Relaxed surfaces of NaMg4As3O12 (I-42d)

Miller indices refer to the conventional cell with roughly a = 6.8 Å, c = 19.2 Å. A slab's termination, or an adsorbate's site, needn't be the most stable one. Unless it was free, the lattice is the bulk crystal's, which may come from another functional.

A (103) slab with As5Mg5O18 beyond the crystal's formula (As17Mg21Na4O66, net moment 1 μB), relaxed in r2SCAN+rVV10:
108
Lattice="6.7943 0 0 -3.3972 13.9566 0 0 0 27.3872" pbc="T T F"
O 3.751 12.099 7.46
O 1.291 0.658 7.577
Mg 1.796 12.079 7.927
O 5.241 0.186 8.034
O -1.385 9.962 7.987
O 1.472 10.031 7.961
O -0.246 12.545 7.996
Mg 3.166 0.636 8.247
O 3.061 2.821 8.246
As -1.653 11.598 8.237
O -0.377 2.612 8.38
O 0.993 5.108 8.398
As -0.082 0.958 8.47
As 2.12 3.91 9.125
Mg 4.966 3.554 9.212
O -1.125 7.216 9.267
O 3.444 4.918 9.578
As 0.099 6.129 9.642
As 1.778 9.883 9.59
O 3.152 8.877 9.854
Mg -1.585 9.455 9.943
Mg 3.517 6.885 9.953
O 2.098 11.538 9.96
O -1.873 11.577 9.958
O 0.278 0.419 10.066
O 3.256 0.663 10.294
O -0.726 4.885 10.385
O 1.452 6.731 10.424
O 1.54 3.198 10.54
O 0.388 9.547 10.536
Na 0.097 12.3 10.765
O 5.154 2.551 10.939
Mg 3.477 12.547 11.03
Mg 1.569 1.197 11.419
As 4.359 1.172 11.494
Mg -0.072 3.677 11.845
Na 3.39 4.028 11.948
O 3.775 6.642 11.955
O -1.974 9.45 12.046
O 1.813 13.773 11.989
Mg 1.704 6.932 12.422
O -1.875 13.348 12.406
O 3.272 1.8 12.642
O -0.313 7.3 12.594
O 2.015 8.901 12.635
Mg 0.016 9.524 12.654
O 3.047 11.388 12.718
O 0.392 1.998 12.832
O 1.383 4.796 12.783
O 5.377 4.697 12.964
As 5.122 6.38 12.95
As 3.431 9.77 12.961
O 0.061 11.57 12.953
As -1.044 12.641 13.694
Mg 1.778 12.641 13.694
As 0.034 1.555 14.426
As 1.725 4.945 14.437
O 1.98 6.628 14.423
O 0.061 13.711 14.434
O 4.78 6.529 14.604
O 3.789 9.327 14.555
Mg 3.413 1.801 14.733
O -0.125 9.525 14.745
O 3.047 13.893 14.669
O 5.413 2.424 14.752
O 3.084 4.025 14.793
Mg 5.102 4.393 14.965
O -1.875 11.933 14.981
O 1.423 1.875 15.342
O 0.378 4.683 15.432
Na -0.007 7.297 15.439
O 1.813 11.509 15.399
Mg 3.325 7.648 15.542
As 0.962 10.152 15.894
Mg -1.829 10.128 15.968
O 1.757 8.773 16.448
Mg 3.477 12.734 16.357
Na 0.097 12.982 16.622
O -1.857 8.127 16.847
O 3.785 1.777 16.851
O 4.85 4.594 16.963
O 2.671 6.44 17.003
O -0.141 10.662 17.094
O 3.675 10.905 17.321
Mg 1.812 1.87 17.444
Mg 0.12 4.439 17.434
O -1.873 13.704 17.429
O 2.098 13.743 17.428
O -0.245 2.448 17.533
As 3.496 5.195 17.745
As 5.175 1.442 17.797
O 0.046 6.407 17.809
O 2.272 4.109 18.12
Mg 1.569 7.77 18.175
As -1.277 7.415 18.262
As 3.315 10.367 18.917
O 4.39 6.217 18.989
O 3.02 8.713 19.007
O -0.336 8.504 19.141
Mg -0.231 10.688 19.14
As -1.653 13.684 19.15
O 4.869 1.293 19.426
O 2.013 1.363 19.4
O 1.844 11.138 19.353
O -0.246 12.736 19.391
Mg 1.796 13.203 19.46
O -2.106 10.666 19.81
O -3.043 13.182 19.928

A (103) slab with AsMgNa2O4 beyond the crystal's formula (As13Mg17Na6O52), relaxed in r2SCAN+rVV10:
88
Lattice="6.7943 0 0 -3.3972 13.9566 0 0 0 26.3689" pbc="T T F"
O 3.14 0.867 7.444
O 5.307 2.689 7.976
Na 0.06 12.544 7.986
As 4.386 1.374 8.506
Mg 1.741 1.079 8.87
Na 3.473 4.241 8.856
O 1.779 13.936 8.996
O 3.7 6.681 9.12
Mg -0.193 3.677 9.156
O -2.01 9.344 9.475
O -1.805 13.292 9.578
O 3.327 2.036 9.719
Mg 1.803 7.018 9.708
O -0.239 7.359 9.673
O 1.921 8.975 9.746
O 1.397 4.833 9.82
O 0.409 1.988 9.93
O 3.059 11.399 9.942
O 5.368 4.875 9.988
As 5.091 6.577 10.055
Mg -0.101 9.472 10.097
O 0.089 11.513 10.085
As 3.363 9.805 10.237
Mg 1.837 12.694 10.689
As -0.991 12.604 10.855
As 0.002 1.552 11.532
As 1.717 4.914 11.529
O 0.123 13.735 11.498
O 2.03 6.589 11.677
O 4.85 6.649 11.748
Mg 3.436 1.857 11.753
O 5.413 2.488 11.783
O 3.101 4.012 11.836
O 2.977 13.916 11.841
O 3.622 9.355 11.872
Mg 5.099 4.498 12.014
O -0.081 9.513 12.073
O -1.81 11.97 12.189
O 1.445 1.813 12.369
O 0.328 4.665 12.464
O 1.806 11.544 12.57
Na 0.056 7.3 12.704
Mg 3.382 7.63 12.901
Mg -1.808 10.16 13.184
As 1.056 10.16 13.184
Mg 3.382 12.69 13.468
Na 0.056 13.02 13.665
O 1.806 8.775 13.799
O 3.725 1.699 13.905
O 4.842 4.551 14
O -1.81 8.35 14.18
O -0.081 10.807 14.296
Mg 1.702 1.865 14.355
O -0.296 2.351 14.533
O 2.977 6.404 14.528
O 3.622 10.965 14.497
O 2.016 3.875 14.585
Mg 0.039 4.506 14.616
O -1.944 13.671 14.621
O 2.03 13.731 14.692
As 5.114 1.449 14.839
As 3.399 4.812 14.837
O 0.123 6.585 14.87
As -0.991 7.716 15.514
Mg 1.837 7.626 15.68
As 3.363 10.515 16.132
O 0.089 8.807 16.284
Mg -0.101 10.848 16.272
As -1.704 13.743 16.314
O 1.971 1.489 16.381
O 3.807 4.375 16.439
O 3.059 8.921 16.427
O 4.794 1.531 16.549
O 1.921 11.345 16.623
O -0.07 4.327 16.65
O -0.239 12.961 16.695
Mg 1.803 13.302 16.661
O 4.989 7.028 16.791
O -2.01 10.976 16.894
Mg 3.204 2.686 17.213
O -3.094 13.639 17.249
O 1.779 6.384 17.373
Na 0.076 2.122 17.512
Mg 5.138 5.284 17.499
As 0.989 4.989 17.863
O 1.91 3.674 18.393
Na 0.06 7.776 18.383
O -0.257 5.496 18.925

A (103) slab with As2MgNa3O8 beyond the crystal's formula (As17Mg21Na8O68, net moment 1 μB), relaxed in r2SCAN+rVV10:
114
Lattice="6.7943 0 0 -3.3972 13.9566 0 0 0 29.9062" pbc="T T F"
Na 1.142 2.834 7.814
Na 3.487 9.163 8.461
O 1.412 0.71 8.744
O 3.795 11.914 8.672
O 5.343 0.036 9.211
O 1.549 4.514 9.16
O 0.187 6.684 9.163
O 1.558 9.991 9.243
Mg 1.852 12.013 9.239
O -1.385 9.844 9.334
O -0.221 12.445 9.264
O -0.399 2.453 9.42
As -1.626 11.495 9.537
Mg 3.295 0.555 9.565
O 3.471 2.613 9.628
As -0.003 0.841 9.661
As 2.405 3.761 10.348
Mg 5.17 3.541 10.428
As -0.012 6.429 10.8
As 1.768 9.871 10.91
O 3.605 4.839 10.958
O 3.133 8.863 11.098
O 0.392 0.334 11.238
O -1.396 7.364 11.184
O -1.87 11.531 11.242
O 2.11 11.529 11.237
O -0.436 4.868 11.299
Mg -1.608 9.378 11.341
Mg 3.446 6.82 11.38
O 3.369 0.541 11.566
O 1.674 3.059 11.722
O 1.407 6.763 11.692
O 0.385 9.582 11.84
O 5.304 2.499 12.133
Na 0.102 12.242 12.071
Mg 3.503 12.521 12.334
Mg 1.658 1.191 12.643
As 4.476 1.152 12.713
Mg 0.05 3.767 12.952
Na 3.432 4.01 13.212
O 1.938 13.765 13.242
O 3.723 6.698 13.367
O -1.957 9.479 13.375
Mg 1.68 6.944 13.726
O -1.835 13.34 13.654
O 3.373 1.78 13.84
O 2.028 8.917 13.945
O 0.455 2.038 14.03
O 1.424 4.87 13.984
O -0.296 7.37 14.018
Mg 0.03 9.513 13.993
O 3.078 11.378 14.021
O 5.432 4.747 14.094
O 0.097 11.562 14.237
As 5.133 6.412 14.252
As 3.452 9.759 14.302
As -1.014 12.641 14.953
Mg 1.812 12.641 14.953
As 0.055 1.565 15.604
As 1.736 4.913 15.654
O 0.097 13.719 15.669
O 2.035 6.578 15.812
Mg 3.427 1.812 15.913
O 3.101 3.955 15.888
O 4.822 6.455 15.922
O 3.852 9.287 15.876
O 3.078 13.903 15.885
O 5.426 2.408 15.961
O -0.024 9.545 16.066
Mg 5.077 4.381 16.18
O -1.835 11.941 16.252
O 1.44 1.846 16.531
O 0.326 4.627 16.539
Na 0.035 7.315 16.694
O 1.938 11.516 16.664
Mg 3.447 7.557 16.954
As 1.079 10.172 17.193
Mg -1.739 10.134 17.263
Mg 3.503 12.76 17.572
O 1.907 8.825 17.773
Na 0.102 13.039 17.835
O 3.782 1.743 18.067
O 4.804 4.562 18.215
O -1.723 8.266 18.184
O -0.029 10.783 18.34
Mg 0.048 4.505 18.526
Mg 1.789 1.947 18.565
O 2.961 6.457 18.607
O 2.001 3.961 18.723
O 3.789 10.991 18.668
O -1.87 13.75 18.665
O 2.11 13.753 18.669
O -0.264 2.461 18.808
O 0.208 6.486 18.948
As 5.165 1.454 18.996
As 3.385 4.896 19.106
Mg 1.772 7.784 19.478
As -0.992 7.564 19.558
As 3.394 10.484 20.245
O 0.074 8.712 20.279
Mg -0.102 10.77 20.341
As -1.626 13.787 20.369
O 2.998 8.871 20.486
O 2.012 1.481 20.572
O -0.221 12.836 20.642
O 4.955 1.334 20.663
O 3.585 4.641 20.744
O 4.946 6.811 20.746
O 1.946 11.288 20.695
Mg 1.852 13.268 20.667
O -1.985 10.615 21.162
O -3 13.367 21.234
Na 0.09 2.161 21.445
Na 4.539 8.491 22.093
